Relaxed structures: Sr3SiS

Hydrostatic pressure was applied to Sr3SiS. The atoms and the lattice relaxed at each pressure.

Sr3SiS (P3m1), unstable to distortion according to a learned potential, relaxed in PBEsol:
{"group": "P3m1", "cell": {"a": 4.833, "c": 8.2}, "sites": [["S", "1b", "1/3", "2/3", 0.8845], ["Si", "1a", 0, 0, 0.4031], ["Sr", "1b", "1/3", "2/3", 0.5104], ["Sr", "1c", "2/3", "1/3", 0.1998], ["Sr", "1c", "2/3", "1/3", 0.7545]]}

Sr3SiS (P3m1), at 1 GPa, relaxed in PBEsol:
{"group": "P3m1", "cell": {"a": 4.784, "c": 7.843}, "sites": [["S", "1b", "1/3", "2/3", 0.9008], ["Si", "1a", 0, 0, 0.409], ["Sr", "1b", "1/3", "2/3", 0.51], ["Sr", "1c", "2/3", "1/3", 0.1877], ["Sr", "1c", "2/3", "1/3", 0.7448]]}

Sr3SiS (P3m1), at 2 GPa, relaxed in PBEsol:
{"group": "P3m1", "cell": {"a": 4.747, "c": 7.659}, "sites": [["S", "1b", "1/3", "2/3", 0.9085], ["Si", "1a", 0, 0, 0.4115], ["Sr", "1b", "1/3", "2/3", 0.51], ["Sr", "1c", "2/3", "1/3", 0.1822], ["Sr", "1c", "2/3", "1/3", 0.7402]]}

Sr3SiS (P3m1), at 4 GPa, relaxed in PBEsol:
{"group": "P3m1", "cell": {"a": 4.685, "c": 7.422}, "sites": [["S", "1b", "1/3", "2/3", 0.9178], ["Si", "1a", 0, 0, 0.4132], ["Sr", "1b", "1/3", "2/3", 0.5105], ["Sr", "1c", "2/3", "1/3", 0.1759], ["Sr", "1c", "2/3", "1/3", 0.7349]]}
